Relaxed structures from a DFT study of the Si vacancy at the C core of the basal 30° Shockley partial in SiC (P63mc)

They can include metastable forms and reference structures, such as a clean host or a free molecule. Learned potentials proposed many of the starting structures, and made any amorphous part.

The defect in the dipole's cell (C448Si447), relaxed in r2SCAN:
895
Lattice="19.1785 -20.1684 -0.681 18.2296 20.1684 0.7312 0 0 12.3107" pbc="T T T"
Si 20.806 -2.198 0.133
C 15.355 -0.332 0.08
Si 11.6 0.25 0.059
C 17.278 -17.958 0.194
Si 20.851 -17.335 0.198
C 20.89 -5.351 0.243
Si 19.097 -4.727 0.229
C 19.039 -2.833 0.158
C 24.427 -2.798 0.185
Si 15.472 -2.215 0.189
Si 26.205 -2.136 0.197
C 15.557 -15.436 0.287
C 20.896 -15.444 0.251
Si 19.121 -14.811 0.261
C 19.144 -12.914 0.292
C 24.503 -12.924 0.316
Si 15.587 -12.289 0.325
Si 20.929 -12.29 0.293
C 15.591 -10.403 0.324
C 20.932 -10.397 0.304
Si 17.368 -9.772 0.303
Si 22.714 -9.76 0.325
C 17.356 -7.878 0.285
C 22.703 -7.858 0.318
Si 15.577 -7.259 0.3
Si 20.915 -7.242 0.285
C 15.55 -5.374 0.271
Si 13.774 -4.748 0.311
Si 24.47 -4.694 0.279
C 13.727 -2.86 0.271
C 13.808 -12.906 0.365
C 10.259 -10.397 0.428
C 26.287 -10.398 0.386
Si 12.041 -9.785 0.376
C 12.037 -7.905 0.357
Si 10.256 -7.324 0.417
Si 26.284 -7.208 0.393
C 10.252 -5.467 0.427
C 26.279 -5.296 0.36
Si 28.071 -9.763 0.452
C 28.066 -7.851 0.479
Si 8.512 -4.821 0.498
Si 29.898 -4.697 0.545
C 8.736 -2.881 0.536
C 10.233 -2.695 0.462
C 31.677 -5.348 0.599
C 29.943 -2.8 0.606
C 3.257 -2.841 0.669
Si 5.044 -2.215 0.653
Si 31.759 -2.191 0.692
C 5.128 -0.325 0.748
Si 8.822 0.258 0.701
C 31.884 -0.297 0.839
Si 3.363 0.312 0.777
Si 35.431 0.321 0.841
Si 30.145 0.343 0.912
C 3.446 2.201 0.876
Si 7.066 2.79 0.945
C 8.864 2.143 1.008
C 30.204 2.241 1.027
Si 33.746 2.843 0.963
C 7.095 4.69 1.001
Si 5.309 5.34 0.968
Si 7.112 7.867 1.043
Si 28.48 2.968 1.143
Si 10.693 5.304 1.123
Si 32.021 5.371 1.071
C 10.689 7.218 1.125
C 28.491 4.824 1.164
Si 26.71 5.416 1.242
C 26.709 7.294 1.233
Si 12.472 7.856 1.206
Si 28.489 7.898 1.174
C 12.466 9.757 1.217
Si 24.929 10.395 1.228
C 24.936 12.28 1.223
Si 12.475 12.926 1.25
C 24.994 2.251 1.316
Si 12.5 2.774 1.345
C 12.488 4.679 1.254
C 23.18 4.751 1.322
Si 16.071 5.347 1.325
Si 21.401 5.371 1.342
C 16.051 7.245 1.283
C 21.384 7.264 1.31
Si 17.827 7.876 1.304
Si 23.154 7.895 1.285
C 17.82 9.766 1.293
C 23.152 9.776 1.267
Si 14.25 10.392 1.262
Si 19.599 10.399 1.293
C 14.256 12.293 1.284
C 19.609 12.294 1.301
Si 17.833 12.916 1.31
Si 23.165 12.91 1.27
C 17.862 14.807 1.342
C 23.191 14.794 1.302
Si 16.09 15.44 1.341
Si 21.427 15.435 1.339
Si 25.068 0.352 1.437
C 14.314 2.182 1.419
C 19.695 2.215 1.427
Si 17.906 2.835 1.425
Si 23.218 2.863 1.372
C 17.86 4.725 1.357
C 16.145 17.335 1.403
Si 17.937 17.965 1.42
C 23.335 -0.297 1.525
Si 19.79 0.32 1.532
C 18.015 19.86 1.499
C 18.038 -0.322 1.568
Si 14.391 0.288 1.579
C 19.943 -17.96 1.722
Si 18.176 -17.33 1.741
C 16.374 -2.846 1.727
C 21.721 -2.821 1.695
Si 18.134 -2.209 1.683
Si 23.494 -2.181 1.689
C 12.575 -0.368 1.664
C 18.222 -15.44 1.795
Si 16.452 -14.807 1.825
Si 21.799 -14.815 1.8
C 21.821 -12.915 1.831
Si 18.254 -12.29 1.836
C 18.259 -10.401 1.84
Si 20.038 -9.767 1.839
C 14.694 -7.885 1.848
C 20.026 -7.87 1.825
Si 18.243 -7.252 1.817
C 18.216 -5.364 1.78
C 23.577 -5.332 1.82
Si 16.431 -4.737 1.792
Si 21.776 -4.716 1.775
C 10.974 -2.854 1.775
C 27.206 -2.719 1.817
Si 12.775 -2.239 1.758
C 16.473 -12.914 1.855
Si 12.926 -12.281 1.915
Si 23.608 -12.291 1.853
C 12.929 -10.404 1.908
C 23.61 -10.393 1.87
Si 14.704 -9.776 1.868
Si 25.393 -9.756 1.916
C 25.386 -7.844 1.922
Si 12.915 -7.28 1.884
Si 23.595 -7.227 1.862
C 12.893 -5.391 1.865
Si 11.113 -4.819 1.934
Si 27.19 -4.652 1.905
Si 9.365 -9.787 1.978
C 9.364 -7.912 1.965
Si 7.596 -7.283 2.021
Si 28.966 -7.22 2.036
C 7.612 -5.396 2.043
C 28.977 -5.314 2.053
Si 5.853 -4.747 2.105
Si 7.732 -2.25 2.129
Si 29.053 -2.159 2.146
Si 32.587 -4.72 2.162
C 5.933 -2.855 2.153
C 32.64 -2.824 2.23
Si 2.372 -2.206 2.216
C 7.856 -0.36 2.228
Si 34.441 -2.2 2.269
C 2.444 -0.312 2.292
Si 0.685 0.319 2.317
Si 6.051 0.29 2.288
Si 27.634 0.547 2.349
C 34.528 -0.305 2.368
Si 32.768 0.329 2.404
Si 4.357 2.82 2.435
C 29.275 -0.293 2.457
C 6.14 2.177 2.451
C 32.85 2.218 2.497
C 4.401 4.714 2.491
Si 9.786 2.745 2.631
Si 31.096 2.859 2.568
C 9.793 4.658 2.633
C 31.128 4.748 2.616
Si 8.002 5.316 2.564
C 8.008 7.228 2.587
C 27.619 2.366 2.707
Si 29.372 5.414 2.696
C 29.378 7.291 2.705
Si 9.793 7.855 2.655
C 9.788 9.761 2.681
Si 11.57 10.396 2.747
Si 25.849 2.915 2.826
C 25.826 4.788 2.799
Si 13.389 5.326 2.795
Si 24.052 5.394 2.846
C 13.374 7.231 2.759
C 18.721 7.255 2.85
C 24.042 7.279 2.822
Si 15.153 7.866 2.81
Si 20.493 7.884 2.846
Si 25.817 7.898 2.778
C 15.145 9.76 2.807
C 20.489 9.771 2.831
C 25.816 9.772 2.76
Si 16.927 10.395 2.83
Si 22.265 10.402 2.81
C 11.571 12.304 2.774
C 16.937 12.293 2.844
C 22.275 12.292 2.812
Si 15.157 12.917 2.832
Si 20.502 12.917 2.84
C 11.6 2.134 2.898
C 22.35 2.229 2.93
Si 15.224 2.819 2.943
C 15.185 4.711 2.863
C 20.524 4.735 2.893
Si 18.741 5.36 2.888
C 15.185 14.81 2.864
C 20.529 14.804 2.871
Si 18.761 15.438 2.89
C 18.815 17.332 2.947
C 26.05 -0.247 2.99
Si 22.436 0.334 3.045
C 17.024 2.204 2.972
Si 20.569 2.846 2.951
C 15.37 -0.337 3.112
C 20.688 -0.311 3.089
Si 17.125 0.308 3.078
C 19.037 -2.833 3.236
Si 15.455 -2.222 3.241
Si 20.803 -2.198 3.212
C 17.277 -17.957 3.27
Si 20.845 -17.333 3.274
C 20.893 -15.442 3.329
Si 19.119 -14.809 3.339
C 15.552 -5.376 3.344
C 20.889 -5.352 3.321
Si 19.096 -4.727 3.307
C 13.688 -2.871 3.304
C 24.442 -2.785 3.262
Si 26.233 -2.117 3.281
Si 11.768 0.249 3.288
C 15.557 -15.436 3.364
C 13.809 -12.907 3.443
C 19.143 -12.913 3.37
C 24.501 -12.92 3.394
Si 15.588 -12.291 3.402
Si 20.928 -12.289 3.37
C 15.593 -10.406 3.401
C 20.931 -10.397 3.381
Si 17.369 -9.773 3.38
Si 22.713 -9.761 3.403
C 12.035 -7.9 3.435
C 17.359 -7.879 3.361
C 22.702 -7.86 3.396
Si 15.58 -7.262 3.377
Si 20.914 -7.243 3.363
C 26.28 -5.296 3.436
Si 13.771 -4.761 3.383
Si 24.475 -4.687 3.356
C 10.258 -10.397 3.508
C 26.288 -10.398 3.464
Si 12.038 -9.783 3.454
Si 28.071 -9.763 3.53
Si 10.255 -7.302 3.488
Si 26.284 -7.208 3.47
C 10.25 -5.425 3.492
C 28.067 -7.851 3.556
Si 8.48 -4.796 3.593
Si 29.896 -4.698 3.628
Si 10.205 -2.319 3.572
C 31.677 -5.348 3.677
C 8.473 -2.928 3.666
C 3.247 -2.842 3.736
C 29.94 -2.802 3.696
Si 5.03 -2.217 3.72
Si 31.755 -2.187 3.777
C 5.1 -0.324 3.797
Si 3.344 0.313 3.838
C 31.866 -0.293 3.936
Si 8.598 0.27 3.874
Si 35.433 0.321 3.917
Si 30.106 0.351 4.008
C 3.438 2.203 3.951
Si 7.043 2.808 4.032
Si 33.746 2.844 4.04
Si 5.304 5.346 4.047
C 8.818 2.145 4.096
C 30.207 2.239 4.111
C 7.085 4.7 4.08
Si 32.022 5.371 4.148
Si 7.112 7.865 4.121
C 10.214 -0.515 4.166
Si 28.475 2.924 4.23
C 28.487 4.8 4.246
Si 10.7 5.304 4.201
C 10.691 7.218 4.203
C 12.502 4.691 4.328
Si 26.712 5.411 4.32
C 26.71 7.291 4.311
Si 12.474 7.856 4.283
Si 28.488 7.899 4.252
C 12.467 9.757 4.294
C 23.152 9.776 4.344
Si 14.251 10.392 4.34
Si 24.929 10.397 4.305
C 24.935 12.283 4.3
Si 12.475 12.926 4.328
Si 23.165 12.911 4.346
C 24.993 2.26 4.391
Si 12.534 2.797 4.422
Si 23.218 2.864 4.447
C 17.86 4.724 4.434
C 23.179 4.752 4.4
Si 16.072 5.347 4.402
Si 21.401 5.371 4.42
C 16.051 7.245 4.36
C 21.383 7.264 4.387
Si 17.827 7.876 4.382
Si 23.153 7.895 4.362
C 17.82 9.766 4.371
Si 19.599 10.399 4.371
C 14.257 12.294 4.361
C 19.61 12.294 4.379
Si 17.833 12.917 4.388
C 17.862 14.806 4.419
C 23.188 14.796 4.373
Si 16.09 15.44 4.418
Si 21.423 15.434 4.413
Si 25.106 0.368 4.498
C 14.352 2.192 4.492
C 19.696 2.214 4.505
Si 17.907 2.834 4.501
C 16.145 17.335 4.479
Si 17.936 17.965 4.496
C 18.028 -0.32 4.644
C 23.353 -0.288 4.587
Si 19.784 0.319 4.609
C 18.015 19.86 4.574
C 12.839 -0.368 4.732
Si 14.527 0.298 4.653
C 19.94 -17.959 4.8
Si 18.174 -17.33 4.819
C 16.358 -2.843 4.798
C 21.722 -2.818 4.771
Si 18.123 -2.208 4.757
Si 23.497 -2.173 4.762
C 18.22 -15.44 4.873
Si 16.451 -14.807 4.903
Si 21.794 -14.809 4.878
C 16.473 -12.914 4.934
C 21.819 -12.911 4.908
Si 18.254 -12.29 4.914
Si 23.608 -12.291 4.931
C 18.259 -10.401 4.918
C 23.609 -10.392 4.949
Si 14.709 -9.781 4.946
Si 20.038 -9.767 4.917
C 14.705 -7.897 4.925
C 20.026 -7.87 4.903
Si 18.243 -7.252 4.895
Si 23.595 -7.227 4.938
C 12.926 -5.426 4.944
C 18.214 -5.363 4.857
C 23.577 -5.332 4.894
Si 16.427 -4.737 4.868
Si 21.776 -4.714 4.852
C 27.197 -2.729 4.899
Si 12.861 -2.259 4.872
Si 12.926 -12.279 4.993
C 12.93 -10.401 4.986
Si 25.393 -9.755 4.993
C 9.367 -7.898 5.042
C 25.386 -7.843 4.999
Si 12.931 -7.293 4.963
Si 11.157 -4.843 5.017
Si 27.188 -4.655 4.983
C 11.16 -3.014 4.99
Si 9.367 -9.778 5.055
Si 7.592 -7.281 5.105
Si 28.966 -7.222 5.113
C 7.597 -5.409 5.13
C 28.974 -5.318 5.132
Si 5.837 -4.753 5.188
Si 32.589 -4.722 5.239
Si 7.609 -2.243 5.216
Si 29.024 -2.147 5.225
C 5.854 -2.868 5.251
C 32.646 -2.826 5.306
Si 2.37 -2.206 5.295
Si 34.445 -2.2 5.346
C 7.622 -0.354 5.32
C 2.442 -0.311 5.37
C 34.538 -0.306 5.444
Si 0.683 0.319 5.394
Si 5.936 0.306 5.382
C 29.163 -0.262 5.518
Si 32.782 0.33 5.474
C 6.105 2.192 5.531
Si 4.339 2.834 5.515
C 32.854 2.22 5.575
Si 31.1 2.861 5.642
C 4.392 4.724 5.569
Si 8.006 5.314 5.641
Si 9.803 2.741 5.696
C 9.799 4.657 5.706
C 31.13 4.749 5.693
C 8.01 7.227 5.665
Si 9.794 7.855 5.732
C 27.59 2.37 5.78
Si 29.374 5.417 5.765
C 13.375 7.234 5.837
C 29.379 7.293 5.78
C 9.788 9.761 5.758
C 25.817 9.777 5.837
Si 11.571 10.396 5.824
C 10.252 -0.526 5.915
Si 25.834 2.926 5.901
C 15.188 4.715 5.945
C 25.821 4.796 5.879
Si 13.393 5.332 5.877
Si 24.049 5.398 5.923
C 18.72 7.255 5.928
C 24.042 7.283 5.899
Si 15.154 7.867 5.888
Si 20.493 7.884 5.924
Si 25.818 7.901 5.855
C 15.146 9.761 5.885
C 20.489 9.771 5.908
Si 16.928 10.395 5.908
Si 22.265 10.403 5.888
C 11.571 12.304 5.851
C 16.938 12.293 5.922
C 22.275 12.293 5.889
Si 15.158 12.917 5.91
Si 20.502 12.917 5.918
C 15.187 14.809 5.942
C 20.529 14.804 5.949
C 25.943 -0.284 6.046
C 11.64 2.155 5.951
C 22.352 2.229 6.008
Si 15.234 2.825 6.026
Si 20.569 2.845 6.03
C 20.524 4.734 5.971
Si 18.741 5.359 5.967
Si 18.761 15.438 5.967
C 18.813 17.332 6.024
Si 22.445 0.334 6.114
Si 27.588 0.551 6.142
C 17.032 2.207 6.054
C 15.403 -0.33 6.225
C 20.691 -0.311 6.166
Si 11.878 0.263 6.194
Si 17.141 0.312 6.178
C 19.028 -2.831 6.314
C 24.426 -2.798 6.341
Si 15.479 -2.217 6.343
Si 20.8 -2.198 6.289
C 17.278 -17.957 6.35
Si 20.841 -17.33 6.354
C 15.557 -15.436 6.443
C 20.89 -15.439 6.407
Si 19.117 -14.808 6.417
C 19.142 -12.912 6.448
Si 20.927 -12.287 6.449
C 17.36 -7.88 6.441
Si 20.914 -7.241 6.44
C 15.559 -5.378 6.426
C 20.887 -5.35 6.398
Si 19.093 -4.726 6.385
Si 24.469 -4.694 6.434
C 13.735 -2.87 6.422
Si 26.205 -2.136 6.353
C 13.808 -12.906 6.522
C 24.503 -12.922 6.471
Si 15.587 -12.291 6.482
C 15.594 -10.407 6.482
C 20.931 -10.395 6.46
C 26.288 -10.398 6.541
Si 12.039 -9.779 6.533
Si 17.37 -9.773 6.459
Si 22.713 -9.759 6.481
C 12.036 -7.898 6.513
C 22.702 -7.858 6.474
Si 15.582 -7.263 6.455
Si 26.283 -7.208 6.549
C 26.278 -5.296 6.515
Si 13.781 -4.76 6.465
Si 10.258 -2.326 6.507
C 10.258 -10.393 6.585
Si 28.071 -9.763 6.607
C 28.066 -7.851 6.634
Si 10.257 -7.29 6.573
C 10.253 -5.423 6.575
Si 8.486 -4.782 6.657
Si 29.898 -4.697 6.701
C 8.493 -2.905 6.7
C 31.678 -5.348 6.754
C 3.228 -2.845 6.825
C 29.944 -2.799 6.761
Si 5 -2.215 6.812
Si 31.76 -2.191 6.848
Si 8.675 0.238 6.791
C 5.057 -0.323 6.904
Si 3.324 0.317 6.934
C 31.885 -0.296 6.995
Si 35.433 0.321 6.998
C 3.428 2.207 7.032
Si 30.146 0.343 7.068
Si 7.056 2.788 7.099
Si 33.746 2.844 7.119
Si 5.307 5.341 7.122
C 8.852 2.115 7.152
C 30.205 2.241 7.182
C 7.093 4.689 7.154
Si 32.021 5.372 7.227
Si 7.113 7.865 7.198
Si 28.48 2.968 7.299
C 28.491 4.824 7.32
Si 10.7 5.304 7.278
C 10.691 7.219 7.28
Si 28.489 7.901 7.33
C 12.5 4.694 7.407
Si 26.71 5.417 7.397
C 16.051 7.247 7.439
C 26.709 7.295 7.388
Si 12.473 7.856 7.361
Si 23.153 7.895 7.441
C 12.467 9.758 7.372
C 17.821 9.766 7.449
C 23.151 9.776 7.423
Si 14.251 10.392 7.418
Si 19.599 10.4 7.449
Si 24.928 10.397 7.385
C 14.257 12.294 7.439
C 24.934 12.279 7.381
Si 12.475 12.926 7.405
Si 23.164 12.909 7.427
C 24.993 2.251 7.472
Si 12.531 2.798 7.499
Si 23.217 2.863 7.528
C 17.86 4.725 7.515
C 23.179 4.752 7.478
Si 16.072 5.349 7.483
Si 21.4 5.371 7.498
C 21.383 7.264 7.465
Si 17.827 7.876 7.46
C 19.611 12.295 7.457
Si 17.834 12.917 7.466
C 17.864 14.807 7.498
C 23.182 14.791 7.459
Si 16.091 15.44 7.497
Si 21.419 15.433 7.496
Si 25.066 0.352 7.592
C 14.345 2.193 7.569
C 19.696 2.215 7.585
Si 17.907 2.835 7.584
C 16.147 17.336 7.56
Si 17.94 17.965 7.578
C 18.036 -0.32 7.736
C 23.333 -0.297 7.682
Si 14.468 0.298 7.733
Si 19.789 0.32 7.694
C 18.018 19.86 7.658
C 21.718 -2.82 7.85
Si 18.126 -2.207 7.847
Si 23.492 -2.181 7.844
C 12.726 -0.351 7.796
C 19.942 -17.959 7.881
Si 18.176 -17.33 7.898
C 18.214 -5.362 7.938
Si 21.774 -4.715 7.931
C 16.361 -2.842 7.898
C 18.221 -15.44 7.951
Si 16.451 -14.807 7.982
Si 21.796 -14.812 7.955
C 16.473 -12.913 8.012
C 21.82 -12.913 7.985
Si 18.254 -12.29 7.992
Si 23.608 -12.291 8.008
C 18.259 -10.401 7.998
C 23.609 -10.393 8.026
Si 14.705 -9.775 8.024
Si 20.038 -9.766 7.996
C 14.697 -7.887 8.003
C 20.026 -7.869 7.982
Si 12.92 -7.273 8.039
Si 18.242 -7.251 7.973
Si 23.594 -7.227 8.017
C 12.904 -5.396 8.023
C 23.576 -5.331 7.975
Si 16.427 -4.735 7.951
C 27.206 -2.719 7.972
Si 12.825 -2.233 7.957
Si 12.926 -12.278 8.071
C 12.929 -10.4 8.064
Si 9.367 -9.774 8.134
Si 25.393 -9.755 8.07
C 9.368 -7.894 8.123
C 25.385 -7.843 8.077
Si 11.133 -4.775 8.091
Si 27.19 -4.652 8.06
C 11.098 -2.898 8.106
Si 7.594 -7.276 8.179
Si 28.966 -7.22 8.191
C 7.603 -5.402 8.202
C 28.977 -5.314 8.208
Si 5.846 -4.747 8.262
Si 32.587 -4.72 8.317
C 5.88 -2.859 8.32
Si 7.655 -2.235 8.27
Si 29.054 -2.159 8.301
C 7.743 -0.352 8.348
C 32.641 -2.823 8.386
Si 2.374 -2.206 8.384
Si 34.443 -2.2 8.425
Si 6.005 0.296 8.432
C 2.445 -0.312 8.466
C 34.53 -0.305 8.525
Si 0.686 0.319 8.482
Si 27.634 0.547 8.504
C 29.275 -0.293 8.612
Si 32.77 0.329 8.56
C 6.122 2.185 8.603
Si 4.35 2.827 8.588
C 4.396 4.719 8.645
C 32.851 2.219 8.653
Si 31.096 2.859 8.723
Si 8.006 5.313 8.716
C 8.009 7.228 8.742
Si 9.797 2.729 8.769
C 9.795 4.654 8.78
C 31.128 4.748 8.771
Si 9.793 7.856 8.809
C 9.788 9.761 8.836
C 27.619 2.366 8.862
Si 29.372 5.415 8.851
C 13.374 7.233 8.917
C 29.379 7.292 8.86
Si 25.819 7.902 8.934
C 25.818 9.777 8.916
Si 11.571 10.396 8.902
C 11.571 12.304 8.929
C 11.626 2.159 9.027
Si 25.849 2.915 8.981
C 15.184 4.712 9.024
C 20.523 4.735 9.049
C 25.826 4.789 8.954
Si 13.389 5.329 8.956
Si 18.741 5.36 9.046
Si 24.053 5.395 9.001
C 18.72 7.255 9.006
C 24.044 7.281 8.977
Si 15.153 7.867 8.967
Si 20.493 7.884 9.002
C 15.146 9.761 8.963
C 20.489 9.771 8.986
Si 16.928 10.395 8.985
Si 22.265 10.403 8.967
C 16.937 12.293 9
C 22.275 12.293 8.97
Si 15.157 12.917 8.988
Si 20.503 12.917 8.998
C 15.186 14.81 9.02
C 20.53 14.804 9.032
Si 18.762 15.438 9.049
C 26.05 -0.247 9.145
C 17.023 2.204 9.134
C 22.349 2.229 9.087
Si 15.223 2.82 9.107
Si 20.568 2.846 9.109
C 18.816 17.332 9.11
C 20.686 -0.311 9.249
Si 22.435 0.335 9.202
C 15.357 -0.331 9.306
Si 11.793 0.266 9.315
Si 17.117 0.309 9.256
C 17.278 -17.957 9.428
Si 20.851 -17.335 9.431
C 19.036 -2.832 9.395
C 24.442 -2.785 9.417
Si 15.448 -2.217 9.433
Si 20.802 -2.198 9.369
Si 26.233 -2.117 9.436
C 15.557 -15.436 9.52
C 20.896 -15.443 9.484
Si 19.12 -14.81 9.495
C 19.144 -12.914 9.526
C 24.501 -12.921 9.549
Si 20.928 -12.289 9.526
C 20.932 -10.397 9.537
Si 17.368 -9.771 9.537
C 17.356 -7.877 9.518
Si 15.576 -7.257 9.532
Si 20.914 -7.242 9.519
C 15.546 -5.37 9.506
C 20.888 -5.351 9.478
Si 13.763 -4.747 9.545
Si 19.095 -4.726 9.464
Si 24.475 -4.687 9.511
C 13.677 -2.857 9.528
C 13.809 -12.907 9.598
Si 15.587 -12.289 9.559
C 15.592 -10.403 9.559
C 26.288 -10.397 9.618
Si 12.038 -9.776 9.609
Si 22.713 -9.761 9.558
C 12.033 -7.891 9.591
C 22.702 -7.86 9.552
Si 10.258 -7.28 9.649
Si 26.284 -7.208 9.625
C 26.28 -5.296 9.591
C 10.239 -0.488 9.639
C 10.259 -10.394 9.661
Si 28.071 -9.763 9.685
C 28.067 -7.85 9.711
C 10.256 -5.394 9.658
Si 8.483 -4.778 9.729
Si 10.209 -2.262 9.704
C 31.677 -5.348 9.832
Si 29.896 -4.698 9.783
C 8.482 -2.913 9.777
C 3.26 -2.84 9.91
C 29.94 -2.802 9.851
Si 5.052 -2.218 9.896
Si 31.754 -2.187 9.932
Si 8.68 0.263 9.933
C 5.136 -0.326 9.985
Si 3.367 0.311 10.013
C 31.865 -0.293 10.091
Si 35.434 0.321 10.075
C 3.445 2.201 10.11
Si 30.105 0.351 10.163
C 8.83 2.148 10.235
Si 7.054 2.802 10.173
Si 33.746 2.844 10.196
C 7.087 4.699 10.231
Si 5.306 5.344 10.199
C 30.207 2.239 10.266
Si 32.022 5.371 10.303
Si 7.112 7.866 10.274
Si 28.475 2.924 10.385
C 28.487 4.8 10.401
Si 10.696 5.306 10.351
C 10.69 7.22 10.356
Si 12.472 7.856 10.439
Si 28.489 7.901 10.406
C 24.994 2.26 10.546
C 12.493 4.688 10.488
Si 26.712 5.412 10.475
C 16.05 7.245 10.517
C 21.384 7.265 10.543
C 26.711 7.292 10.466
Si 17.826 7.875 10.538
Si 23.154 7.895 10.518
C 12.466 9.758 10.45
C 17.82 9.766 10.527
C 23.152 9.776 10.5
Si 14.25 10.392 10.496
Si 19.599 10.399 10.527
Si 24.929 10.399 10.462
C 14.257 12.294 10.517
C 19.61 12.294 10.536
C 24.936 12.283 10.458
Si 12.475 12.926 10.483
Si 17.833 12.917 10.544
Si 23.167 12.912 10.505
C 23.193 14.797 10.538
Si 12.514 2.787 10.572
Si 23.219 2.864 10.602
C 17.858 4.724 10.592
C 23.179 4.753 10.555
Si 16.069 5.346 10.561
Si 21.401 5.372 10.575
C 17.863 14.807 10.577
Si 16.09 15.44 10.575
Si 21.428 15.435 10.575
C 16.146 17.335 10.637
C 23.355 -0.288 10.742
Si 25.107 0.369 10.653
C 14.329 2.187 10.653
C 19.692 2.215 10.663
Si 17.902 2.834 10.662
Si 17.938 17.965 10.656
C 18.017 19.86 10.737
C 18.022 -0.32 10.813
Si 14.444 0.293 10.84
Si 19.781 0.32 10.77
C 21.725 -2.818 10.925
Si 18.127 -2.208 10.919
Si 23.499 -2.173 10.917
C 12.701 -0.352 10.923
C 19.946 -17.961 10.957
Si 18.178 -17.331 10.975
C 18.222 -15.441 11.029
Si 21.8 -14.815 11.033
C 18.212 -5.362 11.015
C 23.578 -5.332 11.05
Si 16.426 -4.734 11.027
Si 21.778 -4.714 11.008
C 16.366 -2.841 10.968
Si 16.452 -14.807 11.059
C 16.473 -12.913 11.09
C 21.821 -12.915 11.063
Si 12.927 -12.279 11.147
Si 18.255 -12.29 11.069
Si 23.609 -12.292 11.086
C 12.929 -10.401 11.139
C 18.259 -10.401 11.074
C 23.61 -10.393 11.104
Si 14.703 -9.773 11.101
Si 20.038 -9.767 11.073
Si 25.394 -9.755 11.148
C 14.693 -7.882 11.081
C 20.025 -7.87 11.059
Si 12.915 -7.273 11.119
Si 18.241 -7.251 11.051
Si 23.595 -7.227 11.093
C 12.892 -5.383 11.107
Si 27.188 -4.655 11.138
C 27.197 -2.729 11.053
Si 12.784 -2.226 11.097
Si 9.367 -9.781 11.206
C 9.368 -7.903 11.193
C 25.386 -7.843 11.154
Si 11.11 -4.806 11.207
Si 7.597 -7.282 11.258
Si 28.966 -7.222 11.269
C 7.612 -5.4 11.283
C 28.974 -5.318 11.287
Si 5.856 -4.748 11.347
Si 32.589 -4.722 11.394
C 5.939 -2.859 11.428
C 10.976 -2.884 11.423
Si 7.733 -2.243 11.357
Si 29.024 -2.147 11.38
C 32.645 -2.827 11.461
Si 2.38 -2.206 11.457
Si 34.444 -2.2 11.501
C 7.812 -0.363 11.495
C 2.459 -0.312 11.536
Si 6.051 0.291 11.547
C 34.536 -0.306 11.599
Si 0.693 0.318 11.555
Si 32.78 0.33 11.629
C 29.163 -0.262 11.673
C 6.139 2.18 11.685
C 32.854 2.22 11.73
Si 4.36 2.822 11.668
C 4.401 4.715 11.723
Si 9.781 2.767 11.837
Si 31.1 2.861 11.797
C 31.13 4.749 11.848
Si 7.999 5.321 11.793
C 8.006 7.231 11.82
C 27.59 2.37 11.935
C 9.788 4.673 11.858
Si 29.374 5.416 11.92
C 29.379 7.293 11.934
Si 9.792 7.855 11.887
C 9.787 9.761 11.914
C 25.821 4.796 12.033
Si 13.385 5.324 12.034
C 13.372 7.23 11.995
Si 15.152 7.865 12.044
Si 25.818 7.899 12.01
C 15.145 9.76 12.04
C 25.817 9.775 11.992
Si 11.57 10.396 11.98
Si 22.265 10.403 12.044
C 11.571 12.304 12.007
C 22.275 12.293 12.046
C 11.585 2.157 12.106
Si 25.835 2.926 12.056
C 15.181 4.71 12.102
C 20.525 4.735 12.126
Si 18.742 5.359 12.122
Si 24.049 5.398 12.078
C 18.721 7.255 12.083
C 24.042 7.282 12.055
Si 20.493 7.884 12.079
C 20.489 9.771 12.064
Si 16.927 10.395 12.063
C 16.936 12.292 12.077
Si 15.157 12.917 12.065
Si 20.502 12.917 12.075
C 15.186 14.809 12.098
C 20.531 14.805 12.107
Si 18.763 15.438 12.125
C 25.944 -0.284 12.201
C 17.017 2.205 12.212
C 22.353 2.229 12.163
Si 15.215 2.817 12.184
Si 20.57 2.846 12.185
C 18.819 17.333 12.184
C 20.695 -0.311 12.32
Si 17.114 0.311 12.337
Si 22.447 0.335 12.269
Si 27.588 0.551 12.297
